Relaxed structures from a DFT study of the coincidence interface of Ru(0001) with β-Si3N4(0001)

They can include metastable forms and reference structures, such as a clean host or a free molecule. Learned potentials proposed many of the starting structures, and made any amorphous part.

A periodic cell (N96Ru151Si72), relaxed in r2SCAN with the first 67 atoms held:
319
Lattice="13.5215 0 0 -6.7608 11.71 0 0 0 24.551" pbc="T T T"
Ru 2.24 0.791 0.922
Ru -0.457 0.888 0.946
Ru 6.22 3.066 0.946
Ru -3.128 5.488 0.901
Ru -0.438 5.472 0.922
Ru 4.955 5.45 0.922
Ru 0.995 7.759 0.946
Ru 6.314 7.772 0.901
Ru -3.189 10.163 0.901
Ru 4.944 0.763 1.019
Ru -1.814 3.144 1.019
Ru 9.002 3.11 0.964
Ru 7.588 5.405 0.99
Ru -1.715 7.775 0.99
Ru 3.627 7.806 1.019
Ru -0.434 10.147 0.964
Ru -5.877 10.243 0.99
Ru 4.95 10.166 0.964
Ru 7.614 0.785 1.122
Ru 10.392 0.82 1.122
Ru 3.578 3.05 1.107
Ru 0.849 3.183 1.107
Ru 2.329 5.48 1.107
Ru -4.508 7.808 1.071
Ru 2.273 10.108 1.122
N 11.282 1.07 22.102
N 2.063 1.39 22.102
N 6.953 1.432 22.102
N 4.525 4.998 22.102
N 0.169 5.326 22.102
N 8.827 5.316 22.087
N -2.257 8.893 22.087
N 2.044 9.211 22.102
N 6.948 9.215 22.087
Si 5.221 1.648 22.237
Si -1.186 2.462 22.237
Si 9.543 3.704 22.163
Si -1.563 5.524 22.228
Si 5.563 6.399 22.228
Si 2.723 7.603 22.237
Si 5.194 9.401 22.163
Si -1.219 10.318 22.163
Si -4.003 11.5 22.228
N 4.497 0.027 22.293
N -2.228 3.9 22.293
N 4.488 7.787 22.293
N 9.013 0.001 23.5
Si 10.805 0.17 23.499
Si 7.971 1.469 23.499
N 8.974 2.833 23.487
N 2.252 3.904 23.497
Si 8.375 6.158 23.515
N -4.508 7.808 23.467
Si -2.761 8.08 23.515
Si 7.904 9.185 23.515
Si 1.502 10.075 23.499
N -0.181 10.261 23.487
N 4.724 10.329 23.487
Si 1.597 2.174 23.565
Si 4.079 4.202 23.565
Si 1.082 5.337 23.565
N -0.166 2.264 23.656
N 4.882 2.631 23.656
N -2.109 6.414 23.663
N 6.606 6.427 23.663
N 2.041 6.818 23.656
N -4.501 10.583 23.663
Ru 7.649 3.89 3.037
Ru 10.343 3.922 3.011
Ru 9.013 6.201 3.031
Ru -3.115 8.609 3.031
Ru -0.431 8.584 3.038
Ru 4.984 8.601 3.013
Ru 7.625 8.612 3.03
Ru -1.805 10.901 3.011
Ru 6.304 10.95 3.037
Ru 0.916 1.545 3.056
Ru 3.597 1.509 3.085
Ru 6.287 1.57 3.063
Ru 8.993 1.58 3.14
Ru 11.736 1.579 3.063
Ru -0.493 3.941 3.084
Ru 2.254 3.906 3.096
Ru 4.969 3.926 3.057
Ru -1.825 6.237 3.123
Ru 0.879 6.247 3.057
Ru 3.658 6.266 3.084
Ru 6.314 6.27 3.123
Ru 2.258 8.568 3.068
Ru -4.486 10.916 3.121
Ru 0.898 10.903 3.141
Ru 3.633 10.941 3.14
Ru -0.447 0.79 5.197
Ru 2.253 0.782 5.186
Ru 4.966 0.778 5.21
Ru 7.648 0.781 5.207
Ru 10.378 0.795 5.208
Ru 0.891 3.12 5.203
Ru 3.621 3.118 5.204
Ru 6.308 3.125 5.204
Ru 9.02 3.147 5.194
Ru 11.714 3.125 5.211
Ru -0.447 5.472 5.188
Ru 2.256 5.483 5.206
Ru 4.962 5.465 5.186
Ru 7.67 5.458 5.18
Ru 10.361 5.456 5.195
Ru -4.505 7.806 5.177
Ru -1.801 7.815 5.178
Ru 0.911 7.807 5.205
Ru 3.606 7.815 5.209
Ru 6.311 7.817 5.196
Ru -3.142 10.149 5.194
Ru -0.468 10.144 5.198
Ru 2.265 10.14 5.209
Ru 4.978 10.138 5.196
Ru 7.661 10.147 5.176
Ru 0.905 1.575 7.35
Ru 9.024 1.569 7.322
Ru 11.753 1.556 7.348
Ru 2.257 3.908 7.308
Ru 7.671 3.904 7.323
Ru 10.379 3.891 7.325
Ru 6.32 6.238 7.342
Ru -1.799 6.25 7.341
Ru 9.024 6.262 7.307
Ru -3.17 8.583 7.301
Ru -0.446 8.583 7.298
Ru 4.942 8.569 7.306
Ru 7.683 8.574 7.299
Ru -4.506 10.93 7.338
Ru 0.899 10.936 7.346
Ru 3.616 10.928 7.345
Ru 6.327 10.937 7.306
Ru -1.799 10.952 7.325
Ru 3.613 1.588 7.356
Ru 6.305 1.589 7.352
Ru -0.429 3.898 7.357
Ru 4.953 3.905 7.354
Ru 3.589 6.246 7.36
Ru 0.912 6.251 7.357
Ru 2.24 8.582 7.365
Ru 2.255 0.809 9.427
Ru 7.673 0.819 9.43
Ru 10.389 0.804 9.43
Ru 9.026 3.117 9.444
Ru -0.426 5.465 9.428
Ru 4.945 5.458 9.427
Ru 7.733 5.458 9.413
Ru 10.358 5.467 9.412
Ru 6.334 7.809 9.403
Ru -1.829 7.858 9.402
Ru -3.156 10.134 9.406
Ru -0.477 10.138 9.411
Ru 5.017 10.118 9.383
Ru 7.65 10.097 9.401
Ru -0.413 0.753 9.507
Ru 4.96 0.856 9.468
Ru -1.731 3.094 9.473
Ru 0.908 3.097 9.532
Ru 3.64 3.151 9.536
Ru 6.325 3.168 9.51
Ru 2.229 5.491 9.531
Ru -4.501 7.801 9.49
Ru 0.867 7.817 9.519
Ru 3.538 7.783 9.49
Ru 2.246 10.168 9.481
Ru -1.847 6.282 11.375
Ru 6.371 6.265 11.377
Ru -4.505 10.886 11.373
Ru 0.647 11.031 11.446
Ru 3.9 10.952 11.396
Ru 9.041 1.586 11.522
Ru 2.257 3.914 11.522
Ru 10.497 3.896 11.481
Ru 4.917 8.464 11.478
Ru -1.902 11.052 11.488
Ru 0.979 1.522 11.619
Ru 11.749 1.463 11.56
Ru 3.556 1.673 11.649
Ru 6.427 1.651 11.558
Ru -0.343 3.911 11.643
Ru 4.969 4.001 11.625
Ru 7.71 3.978 11.565
Ru 0.809 6.239 11.627
Ru 9.04 6.187 11.577
Ru -3.126 8.632 11.568
Ru -0.562 8.573 11.567
Ru 2.125 8.592 11.57
Ru 7.626 8.59 11.561
Ru 6.436 10.855 11.591
Ru 3.533 6.184 11.664
Ru 2.321 10.838 12.929
N 2.097 1.396 13.499
N 4.508 5.043 13.503
N 0.151 5.315 13.503
N 8.679 5.283 13.508
Si 5.645 6.389 13.55
N -2.155 8.79 13.506
N 7.015 9.374 13.492
N 11.32 1.247 13.636
N 6.793 1.466 13.628
Si 5.09 1.579 13.607
Si -1.204 2.635 13.617
Si 9.384 3.716 13.583
N 11.144 3.993 13.632
Si -1.585 5.607 13.554
Si 2.906 7.502 13.627
N 4.651 7.899 13.637
Si 5.309 9.557 13.57
Si -1.149 10.183 13.59
Si -4.049 11.458 13.556
N -2.252 11.582 13.641
N 2.091 9.039 13.77
N 2.249 3.911 14.801
Si 10.822 0.272 14.935
Si 7.883 1.435 14.918
Si 1.57 2.301 14.898
Si 3.983 4.128 14.9
Si 1.194 5.301 14.904
Si 8.286 6.205 14.915
N -4.507 7.81 14.856
Si -2.755 7.985 14.917
Si 7.995 9.246 14.911
N 2.236 11.668 14.889
N -0.171 2.539 15.015
N 4.641 2.5 15.016
N 8.946 2.828 14.997
N -2.041 6.406 15.025
N 6.561 6.382 15.022
N 2.283 6.687 15.031
N -0.212 10.218 15.047
N 4.762 10.37 14.994
N -4.517 10.655 15.02
Si 1.488 9.966 15.097
N 4.496 0.012 16.409
N 11.275 1.064 16.42
N 2.009 1.434 16.379
N 6.961 1.433 16.407
Si 5.202 1.631 16.428
Si -1.201 2.491 16.431
Si 9.5 3.717 16.403
N 11.263 3.903 16.394
N 4.508 4.945 16.382
N 0.225 5.348 16.385
N 8.781 5.331 16.374
Si -1.537 5.52 16.424
Si 5.544 6.378 16.421
N 4.503 7.814 16.397
N -2.27 8.848 16.389
N 6.986 9.245 16.37
Si 5.233 9.433 16.402
Si -1.252 10.28 16.442
Si -4.024 11.536 16.425
Si 2.76 7.577 16.46
N 2.013 9.179 16.509
Si 10.77 0.191 17.835
Si 7.961 1.432 17.829
Si 1.535 2.288 17.822
N 8.996 2.867 17.838
N 2.25 3.901 17.803
Si 4.006 4.097 17.823
Si 1.205 5.321 17.829
Si 8.292 6.189 17.812
N 9.005 7.804 17.808
Si -2.763 7.99 17.821
Si 7.97 9.235 17.811
N 4.739 10.289 17.838
N 2.244 11.707 17.814
N -0.222 2.467 17.87
N 4.734 2.488 17.87
N -2.02 6.383 17.863
N 6.53 6.36 17.86
N 2.25 6.744 17.891
Si 1.522 10.093 17.893
N -0.238 10.27 17.862
N -4.529 10.68 17.86
N 6.98 9.253 19.25
N 4.495 0.005 19.319
N 11.284 1.035 19.27
N 2.011 1.423 19.265
N 6.976 1.454 19.268
Si 5.214 1.622 19.313
Si -1.211 2.478 19.314
Si 9.51 3.716 19.275
N -2.255 3.904 19.312
N 4.518 4.94 19.267
N 0.218 5.346 19.27
N 8.772 5.324 19.251
Si -1.542 5.52 19.307
Si 5.546 6.377 19.306
Si 2.748 7.607 19.328
N 4.503 7.804 19.314
N -2.25 8.842 19.257
N 2.007 9.218 19.302
Si 5.219 9.42 19.276
Si -1.229 10.287 19.292
Si -4.021 11.524 19.306
N 9.01 0.002 20.723
Si 10.775 0.181 20.697
Si 7.973 1.44 20.695
Si 1.537 2.286 20.703
N 9.016 2.867 20.703
N 2.252 3.903 20.722
Si 4.009 4.095 20.704
Si 1.207 5.327 20.705
Si 8.294 6.194 20.681
N 6.538 6.374 20.748
N 9.01 7.806 20.702
Si -2.758 7.991 20.686
Si 7.973 9.234 20.681
Si 1.523 10.098 20.713
N -0.235 10.285 20.71
N 4.73 10.274 20.703
N -4.517 10.666 20.749
N -0.218 2.463 20.754
N 4.734 2.487 20.755
N -2.033 6.381 20.75
N 2.239 6.757 20.763

A slab (N96Ru150Si72), relaxed in r2SCAN with the first 67 atoms held:
318
Lattice="13.5215 0 0 -6.7608 11.71 0 0 0 35.7009" pbc="T T F"
N 11.282 1.07 15.104
N 2.063 1.39 15.105
N 6.953 1.432 15.104
N 4.525 4.998 15.105
N 0.169 5.326 15.105
N 8.827 5.316 15.09
N -2.257 8.893 15.09
N 2.044 9.211 15.104
N 6.948 9.215 15.09
Si 5.221 1.648 15.239
Si -1.186 2.462 15.239
Si 9.543 3.704 15.165
Si -1.563 5.524 15.23
Si 5.563 6.399 15.23
Si 2.723 7.604 15.239
Si 5.194 9.401 15.165
Si -1.219 10.318 15.165
Si -4.003 11.5 15.23
N 4.496 0.027 15.295
N -2.228 3.9 15.295
N 4.488 7.787 15.295
N 9.013 0.001 16.502
Si 10.805 0.17 16.501
Si 7.971 1.469 16.501
N 8.974 2.833 16.489
N 2.252 3.904 16.499
Si 8.375 6.158 16.517
N -4.508 7.808 16.47
Si -2.761 8.08 16.517
Si 7.904 9.185 16.517
Si 1.502 10.075 16.501
N -0.181 10.261 16.489
N 4.724 10.329 16.489
Si 1.597 2.174 16.567
Si 4.079 4.202 16.567
Si 1.082 5.337 16.567
N -0.166 2.264 16.658
N 4.882 2.631 16.658
N -2.109 6.414 16.666
N 6.606 6.427 16.666
N 2.041 6.818 16.658
N -4.501 10.583 16.666
Ru 2.24 0.791 18.475
Ru -0.457 0.888 18.499
Ru 6.22 3.066 18.499
Ru 9.002 3.11 18.517
Ru 7.588 5.405 18.544
Ru -3.128 5.488 18.455
Ru -0.438 5.472 18.475
Ru 4.955 5.45 18.475
Ru -1.716 7.775 18.544
Ru 0.995 7.76 18.499
Ru 6.313 7.772 18.455
Ru -0.434 10.147 18.517
Ru -5.877 10.243 18.544
Ru -3.189 10.163 18.455
Ru 4.95 10.166 18.517
Ru 4.944 0.763 18.572
Ru -1.814 3.144 18.572
Ru -4.508 7.808 18.624
Ru 3.627 7.806 18.572
Ru 7.614 0.785 18.676
Ru 10.392 0.82 18.676
Ru 3.578 3.05 18.66
Ru 0.849 3.183 18.66
Ru 2.329 5.48 18.66
Ru 2.272 10.108 18.676
N 4.504 0.002 6.31
N -2.253 3.906 6.31
N 4.506 7.806 6.31
N 11.256 1.064 6.509
N 2.049 1.436 6.515
N 6.971 1.412 6.509
N 4.492 4.963 6.515
N 0.216 5.315 6.515
N 8.809 5.338 6.503
N -2.267 8.866 6.503
N 2.051 9.237 6.509
N 6.976 9.22 6.503
Si 9.569 3.949 6.743
Si 5.393 9.256 6.743
Si -1.444 10.219 6.743
Si 2.808 0.046 6.754
Si 5.389 1.449 6.755
Si 12.079 2.415 6.755
Si -1.367 5.352 6.754
Si 5.316 6.315 6.754
Si 2.81 7.849 6.755
N 9.013 0.001 7.887
Si 10.762 0.187 7.859
Si 7.977 1.423 7.859
Si 1.538 2.298 7.867
N 9.059 2.851 7.949
N 2.252 3.904 7.896
Si 4.001 4.089 7.867
Si 1.219 5.326 7.867
Si 8.298 6.201 7.855
N -4.508 7.808 7.879
Si -2.76 7.992 7.855
Si 7.98 9.23 7.855
Si 1.539 10.103 7.859
N 4.697 10.246 7.949
N -0.239 10.326 7.949
N 4.696 2.439 7.964
N -0.238 2.521 7.964
N -2.063 6.343 7.961
N 6.522 6.423 7.961
N 2.3 6.753 7.964
N -4.462 10.658 7.961
N 4.505 0.001 9.362
N 11.294 1.003 9.378
N 1.978 1.429 9.385
N 7.005 1.476 9.378
Si 5.247 1.623 9.433
Si -1.221 2.451 9.433
Si 9.491 3.737 9.416
N -2.255 3.905 9.362
N 4.534 4.905 9.385
N 8.739 5.332 9.372
N 0.245 5.38 9.385
Si -1.512 5.526 9.43
Si 5.539 6.354 9.43
Si 2.731 7.639 9.433
N 4.506 7.807 9.362
N -2.228 8.808 9.372
N 1.98 9.235 9.378
N 7.006 9.283 9.372
Si 5.249 9.43 9.416
Si -1.222 10.257 9.416
Si -4.031 11.544 9.43
N 9.013 0.001 10.828
Si 10.769 0.186 10.815
Si 7.976 1.429 10.815
Si 1.534 2.293 10.823
N 9.011 2.868 10.836
N 2.252 3.904 10.834
Si 4.007 4.088 10.823
Si 1.216 5.333 10.823
Si 8.294 6.198 10.808
N -4.508 7.808 10.814
Si -2.754 7.99 10.808
Si 7.979 9.236 10.808
Si 1.534 10.098 10.815
N -0.229 10.276 10.836
N 4.736 10.279 10.836
N -0.229 2.47 10.859
N 4.735 2.473 10.859
N -2.024 6.376 10.856
N 6.531 6.372 10.856
N 2.251 6.771 10.859
N -4.511 10.675 10.856
N 8.771 5.327 12.249
N -2.239 8.838 12.249
N 6.986 9.258 12.249
N 4.503 0.003 12.307
N 11.289 1.031 12.259
N 2.009 1.422 12.268
N 6.983 1.457 12.259
Si 5.223 1.619 12.31
Si -1.212 2.475 12.31
Si 9.512 3.72 12.276
N -2.252 3.906 12.307
N 4.524 4.935 12.268
N 0.224 5.357 12.268
Si -1.535 5.52 12.306
Si 5.545 6.377 12.306
Si 2.747 7.62 12.31
N 4.506 7.804 12.307
N 2.007 9.225 12.259
Si 5.224 9.419 12.276
Si -1.218 10.284 12.276
Si -4.014 11.526 12.306
N 9.013 0.001 13.726
Si 10.776 0.182 13.692
Si 7.975 1.437 13.692
Si 1.537 2.287 13.704
N 9.019 2.867 13.703
N 2.252 3.904 13.732
Si 4.011 4.094 13.704
Si 1.209 5.332 13.704
Si 8.296 6.195 13.682
N -2.031 6.381 13.749
N 6.539 6.376 13.749
N -4.508 7.808 13.705
Si -2.754 7.993 13.682
Si 7.975 9.235 13.682
Si 1.528 10.094 13.692
N -0.233 10.283 13.703
N 4.732 10.273 13.703
N -4.512 10.667 13.749
N -0.219 2.464 13.753
N 4.735 2.484 13.753
N 2.241 6.765 13.753
Ru 0.915 1.54 20.611
Ru 3.591 1.503 20.632
Ru 6.286 1.568 20.618
Ru 11.734 1.579 20.618
Ru -0.497 3.946 20.632
Ru 4.969 3.928 20.611
Ru 7.647 3.891 20.597
Ru 10.34 3.923 20.57
Ru 0.874 6.245 20.611
Ru 9.009 6.204 20.592
Ru 3.663 6.264 20.632
Ru -3.118 8.606 20.592
Ru -0.433 8.583 20.597
Ru 2.259 8.565 20.618
Ru 4.986 8.601 20.57
Ru 7.627 8.613 20.592
Ru -1.808 10.899 20.57
Ru 6.304 10.949 20.597
Ru 8.99 1.582 20.692
Ru 2.252 3.904 20.656
Ru -1.829 6.238 20.679
Ru 6.314 6.272 20.679
Ru -4.488 10.913 20.679
Ru 0.895 10.9 20.692
Ru 3.633 10.941 20.692
Ru 7.664 5.463 22.748
Ru -1.803 7.812 22.748
Ru 7.657 10.149 22.748
Ru 2.248 0.775 22.753
Ru 4.962 0.766 22.774
Ru 7.646 0.777 22.766
Ru 10.368 0.797 22.766
Ru 13.065 0.787 22.763
Ru 0.882 3.119 22.757
Ru 3.618 3.11 22.757
Ru 6.306 3.118 22.763
Ru 9.012 3.145 22.762
Ru 11.701 3.127 22.774
Ru -0.456 5.472 22.753
Ru 2.257 5.484 22.757
Ru 4.964 5.466 22.753
Ru 10.351 5.46 22.755
Ru -4.508 7.808 22.769
Ru 0.907 7.809 22.763
Ru 3.615 7.821 22.774
Ru 6.311 7.823 22.755
Ru -3.144 10.14 22.755
Ru -0.47 10.138 22.762
Ru 2.264 10.139 22.766
Ru 4.976 10.14 22.762
Ru 0.903 1.564 24.901
Ru 3.601 1.563 24.9
Ru 6.305 1.566 24.905
Ru 9.011 1.564 24.904
Ru 11.723 1.564 24.905
Ru -0.45 3.907 24.9
Ru 2.252 3.904 24.875
Ru 4.954 3.906 24.901
Ru 7.659 3.907 24.898
Ru 10.361 3.909 24.903
Ru -1.808 6.247 24.908
Ru 0.901 6.243 24.901
Ru 3.606 6.244 24.9
Ru 6.311 6.249 24.908
Ru 9.011 6.245 24.893
Ru -3.154 8.587 24.893
Ru -0.453 8.585 24.898
Ru 2.251 8.583 24.905
Ru 4.962 8.59 24.903
Ru 7.66 8.591 24.893
Ru -4.507 10.927 24.908
Ru -1.806 10.925 24.903
Ru 0.9 10.928 24.904
Ru 3.606 10.931 24.904
Ru 6.312 10.931 24.898
Ru -0.449 0.782 27.042
Ru 2.252 0.782 27.03
Ru 4.956 0.78 27.044
Ru 7.661 0.782 27.033
Ru 10.365 0.781 27.033
Ru -1.805 3.125 27.044
Ru 0.901 3.125 27.035
Ru 3.603 3.124 27.035
Ru 6.307 3.126 27.042
Ru 9.011 3.125 27.034
Ru -0.452 5.466 27.03
Ru 2.253 5.464 27.035
Ru 4.956 5.466 27.03
Ru 7.663 5.467 27.034
Ru 10.363 5.467 27.036
Ru -4.508 7.808 27.046
Ru -1.806 7.809 27.034
Ru 0.899 7.805 27.042
Ru 3.606 7.808 27.044
Ru 6.311 7.809 27.036
Ru -3.157 10.147 27.036
Ru -0.452 10.147 27.034
Ru 7.661 10.147 27.034
Ru 2.252 10.15 27.033
Ru 4.959 10.151 27.034
Ru 0.9 1.565 29.079
Ru 3.605 1.561 29.077
Ru 6.309 1.564 29.077
Ru 9.013 1.56 29.078
Ru 11.719 1.562 29.077
Ru -0.453 3.905 29.077
Ru 2.252 3.904 29.072
Ru 4.954 3.903 29.079
Ru 7.66 3.906 29.078
Ru 10.364 3.907 29.079
Ru -1.801 6.246 29.083
Ru 0.903 6.246 29.079
Ru 3.606 6.247 29.077
Ru 6.307 6.244 29.083
Ru 9.013 6.247 29.08
Ru -3.157 8.588 29.08
Ru -0.453 8.587 29.078
Ru 2.251 8.588 29.077
Ru 4.959 8.588 29.079
Ru 7.662 8.588 29.08
Ru -4.509 10.933 29.083
Ru -1.806 10.928 29.079
Ru 0.903 10.931 29.078
Ru 3.603 10.932 29.078
Ru 6.31 10.93 29.078

A slab (N96Ru150Si72), relaxed in r2SCAN with the first 67 atoms held:
318
Lattice="13.5215 0 0 -6.7608 11.71 0 0 0 35.7086" pbc="T T F"
N 11.282 1.07 17.219
N 2.063 1.39 17.22
N 6.953 1.432 17.219
N 4.525 4.998 17.22
N 0.169 5.326 17.22
N 8.827 5.316 17.205
N -2.257 8.893 17.205
N 2.044 9.211 17.219
N 6.948 9.215 17.205
Si 9.543 3.704 17.28
Si -1.563 5.524 17.345
Si 5.563 6.399 17.345
Si 5.194 9.401 17.28
Si -1.219 10.318 17.28
Si -4.003 11.5 17.345
N 4.497 0.027 17.411
Si 5.221 1.648 17.354
Si -1.186 2.462 17.354
N -2.228 3.9 17.411
Si 2.723 7.603 17.354
N 4.488 7.787 17.411
N 9.013 0.001 18.617
Si 10.805 0.17 18.617
Si 7.971 1.469 18.617
N 8.974 2.833 18.604
N 2.252 3.904 18.615
Si 8.375 6.158 18.633
N -4.508 7.808 18.585
Si -2.761 8.08 18.633
Si 7.904 9.185 18.633
Si 1.502 10.075 18.617
N -0.181 10.261 18.604
N 4.724 10.329 18.604
Si 1.597 2.174 18.683
Si 4.079 4.202 18.683
Si 1.082 5.337 18.683
N -0.166 2.264 18.773
N 4.882 2.631 18.773
N -2.109 6.414 18.781
N 6.606 6.427 18.781
N 2.041 6.818 18.773
N -4.501 10.583 18.781
Ru 2.24 0.791 20.591
Ru -0.457 0.888 20.614
Ru 6.22 3.066 20.614
Ru 9.002 3.11 20.632
Ru -3.128 5.488 20.57
Ru -0.438 5.472 20.591
Ru 4.955 5.45 20.591
Ru 0.995 7.759 20.614
Ru 6.314 7.772 20.57
Ru -0.434 10.147 20.632
Ru -3.189 10.163 20.57
Ru 4.95 10.166 20.632
Ru 4.944 0.763 20.688
Ru -1.814 3.144 20.688
Ru 7.588 5.405 20.659
Ru -4.508 7.808 20.74
Ru -1.715 7.775 20.659
Ru 3.627 7.806 20.688
Ru -5.877 10.243 20.659
Ru 7.614 0.785 20.791
Ru 10.392 0.82 20.791
Ru 3.578 3.05 20.775
Ru 0.849 3.183 20.775
Ru 2.329 5.48 20.775
Ru 2.273 10.108 20.791
Ru 2.47 3.77 5.983
Ru 6.637 6.71 6.37
Ru -4.617 10.929 6.417
Ru 9.42 2.698 6.454
Ru -1.948 3.91 6.519
Ru -2.018 6.476 6.465
Ru 4.449 7.822 6.503
Ru 4.069 10.277 6.581
Ru -2 11.481 6.576
Ru 7.079 2.184 6.813
Ru 11.274 0.981 6.93
Ru 3.228 1.786 6.939
Ru -3.108 9.035 6.93
Ru 3.334 5.748 6.995
Ru 9.242 6.46 7.041
Ru 1.805 9.354 6.952
Ru 0.637 1.476 7.107
Ru 5.029 3.697 7.061
Ru 0.341 3.989 7.063
Ru -0.634 8.454 7.131
Ru 7.915 8.635 7.091
Ru 7.494 4.571 7.185
Ru 0.985 6.608 7.161
Ru 6.519 10.94 7.165
Ru 0.391 11.309 7.196
Si 5.697 6.358 8.5
N 4.478 0.036 8.649
N 6.912 1.262 8.577
N 2.035 1.412 8.607
Si 5.147 1.754 8.564
Si 9.595 3.621 8.552
N -2.141 3.955 8.597
N 4.511 5.002 8.561
N 8.836 5.268 8.627
N 0.254 5.37 8.622
Si -1.516 5.666 8.56
N 4.492 7.762 8.591
N 6.862 9.403 8.617
Si 5.026 9.487 8.599
Si -4.081 11.446 8.577
Si -1.017 2.478 8.666
Si 2.646 7.495 8.704
N -2.087 8.941 8.66
Si -1.084 10.407 8.737
N 11.314 1.225 8.83
N 2.11 9.122 8.854
N 9.018 0.006 9.995
Si 7.984 1.41 9.998
N 8.988 2.86 10.022
N 2.284 3.908 9.977
Si 4.018 4.114 10.021
Si 8.316 6.216 10.029
N 6.572 6.388 10.033
N -4.503 7.844 9.972
Si -2.734 8.023 10.035
Si 7.947 9.27 10.027
Si 10.758 0.215 10.079
Si 1.58 2.319 10.061
N 4.751 2.522 10.092
Si 1.242 5.306 10.086
N -2.008 6.428 10.062
Si 1.569 10.103 10.125
N 4.689 10.308 10.104
N -4.525 10.666 10.07
N -0.142 2.512 10.172
N 2.272 6.694 10.199
N -0.173 10.293 10.201
N 11.261 3.908 11.447
N 4.514 0.008 11.482
N 11.281 1.045 11.538
N 2.05 1.435 11.502
N 6.999 1.455 11.465
Si 5.241 1.628 11.505
Si -1.208 2.479 11.542
Si 9.499 3.721 11.466
N 4.537 4.95 11.477
N 0.222 5.335 11.512
N 8.786 5.344 11.474
Si -1.534 5.523 11.496
Si 5.558 6.389 11.477
N 4.519 7.815 11.472
N -2.251 8.854 11.505
N 6.982 9.262 11.485
Si 5.219 9.435 11.506
Si -4.001 11.533 11.508
Si 2.762 7.624 11.57
N 2.037 9.231 11.571
Si -1.212 10.285 11.564
N 9.013 0.005 12.944
Si 7.975 1.437 12.918
Si 1.543 2.294 12.943
N 9.001 2.88 12.916
N 2.263 3.91 12.922
Si 4.025 4.098 12.924
Si 8.295 6.197 12.92
N -2.018 6.38 12.948
N 6.536 6.369 12.935
N -4.51 7.81 12.912
Si -2.754 7.991 12.933
Si 7.976 9.242 12.924
N -4.516 10.682 12.949
Si 10.775 0.19 12.957
N -0.219 2.468 12.984
N 4.754 2.485 12.953
Si 1.215 5.336 12.954
N 2.251 6.768 13.001
Si 1.538 10.098 12.98
N -0.225 10.273 12.991
N 4.745 10.288 12.953
N 4.501 0.007 14.42
N 11.289 1.036 14.391
N 2.015 1.424 14.381
N 6.985 1.462 14.363
Si 5.223 1.626 14.411
Si -1.206 2.477 14.428
Si 9.511 3.717 14.37
N -2.252 3.905 14.407
N 4.532 4.938 14.371
N 8.772 5.328 14.356
N 0.221 5.355 14.387
Si -1.54 5.521 14.407
Si 5.554 6.381 14.398
Si 2.751 7.617 14.442
N 4.511 7.806 14.418
N -2.244 8.84 14.371
N 2.014 9.225 14.407
N 6.988 9.258 14.362
Si 5.224 9.423 14.388
Si -1.221 10.288 14.41
Si -4.014 11.525 14.41
N 9.011 0.005 15.842
Si 10.775 0.181 15.815
Si 7.973 1.443 15.802
Si 1.54 2.288 15.821
N 9.018 2.872 15.807
N 2.256 3.906 15.836
Si 4.017 4.097 15.813
Si 1.209 5.331 15.823
Si 8.294 6.192 15.795
N 9.012 7.805 15.815
Si -2.755 7.989 15.801
Si 7.976 9.235 15.797
Si 1.526 10.099 15.823
N -0.233 10.286 15.829
N 4.733 10.273 15.819
N -0.216 2.467 15.871
N 4.74 2.487 15.861
N -2.032 6.378 15.857
N 6.538 6.374 15.853
N 2.243 6.76 15.877
N -4.512 10.668 15.858
Ru 0.914 1.541 22.735
Ru 6.286 1.567 22.743
Ru 11.733 1.58 22.743
Ru 4.968 3.927 22.735
Ru 7.648 3.892 22.719
Ru 10.341 3.922 22.691
Ru 0.875 6.245 22.735
Ru 9.009 6.207 22.718
Ru -3.12 8.604 22.718
Ru -0.435 8.583 22.719
Ru 2.26 8.566 22.743
Ru 4.984 8.6 22.691
Ru 7.629 8.612 22.718
Ru -1.807 10.901 22.691
Ru 6.304 10.948 22.719
Ru 3.593 1.505 22.759
Ru 8.991 1.583 22.818
Ru -0.496 3.943 22.759
Ru 2.252 3.904 22.775
Ru -1.828 6.238 22.807
Ru 3.66 6.265 22.759
Ru 6.314 6.271 22.807
Ru -4.489 10.914 22.807
Ru 0.894 10.901 22.818
Ru 3.633 10.939 22.818
Ru 2.246 0.78 24.878
Ru 4.962 0.765 24.899
Ru 7.643 0.777 24.895
Ru 10.37 0.8 24.895
Ru 13.064 0.786 24.886
Ru 0.886 3.121 24.888
Ru 3.614 3.113 24.888
Ru 6.308 3.117 24.886
Ru 9.013 3.147 24.891
Ru 11.7 3.127 24.899
Ru -0.451 5.472 24.878
Ru 2.257 5.48 24.888
Ru 4.962 5.462 24.878
Ru 7.667 5.46 24.878
Ru 10.348 5.455 24.884
Ru -4.508 7.808 24.893
Ru -1.802 7.816 24.878
Ru 0.907 7.81 24.886
Ru 3.616 7.821 24.899
Ru 6.308 7.828 24.884
Ru -3.138 10.14 24.884
Ru -0.472 10.138 24.891
Ru 2.265 10.136 24.895
Ru 4.977 10.138 24.891
Ru 7.652 10.147 24.878
Ru 0.9 1.564 27.033
Ru 3.603 1.56 27.033
Ru 6.304 1.564 27.041
Ru 9.009 1.567 27.039
Ru 11.721 1.565 27.041
Ru -0.454 3.907 27.033
Ru 2.252 3.904 27.012
Ru 4.955 3.904 27.033
Ru 7.659 3.906 27.03
Ru 10.36 3.907 27.036
Ru -1.807 6.247 27.036
Ru 0.902 6.246 27.033
Ru 3.608 6.247 27.033
Ru 6.311 6.249 27.036
Ru 9.011 6.244 27.026
Ru -3.153 8.588 27.026
Ru -0.452 8.585 27.03
Ru 2.253 8.583 27.041
Ru 4.962 8.591 27.036
Ru 7.66 8.591 27.026
Ru -4.507 10.927 27.036
Ru -1.804 10.925 27.036
Ru 0.898 10.925 27.039
Ru 3.61 10.932 27.039
Ru 6.312 10.932 27.03
Ru -0.45 0.785 29.081
Ru 2.252 0.784 29.07
Ru 4.956 0.779 29.084
Ru 7.65 0.782 29.076
Ru 10.371 0.791 29.076
Ru -1.806 3.126 29.084
Ru 0.898 3.125 29.075
Ru 3.604 3.121 29.075
Ru 6.305 3.124 29.081
Ru 9.013 3.122 29.08
Ru -0.45 5.465 29.07
Ru 2.255 5.467 29.075
Ru 4.955 5.465 29.07
Ru 7.664 5.468 29.073
Ru 10.362 5.467 29.077
Ru -4.508 7.808 29.079
Ru -1.807 7.809 29.073
Ru 0.902 7.804 29.081
Ru 3.607 7.808 29.084
Ru 6.312 7.809 29.077
Ru -3.156 10.146 29.077
Ru 2.258 10.14 29.076
Ru 7.662 10.146 29.073
Ru -0.45 10.151 29.08
Ru 4.955 10.151 29.08
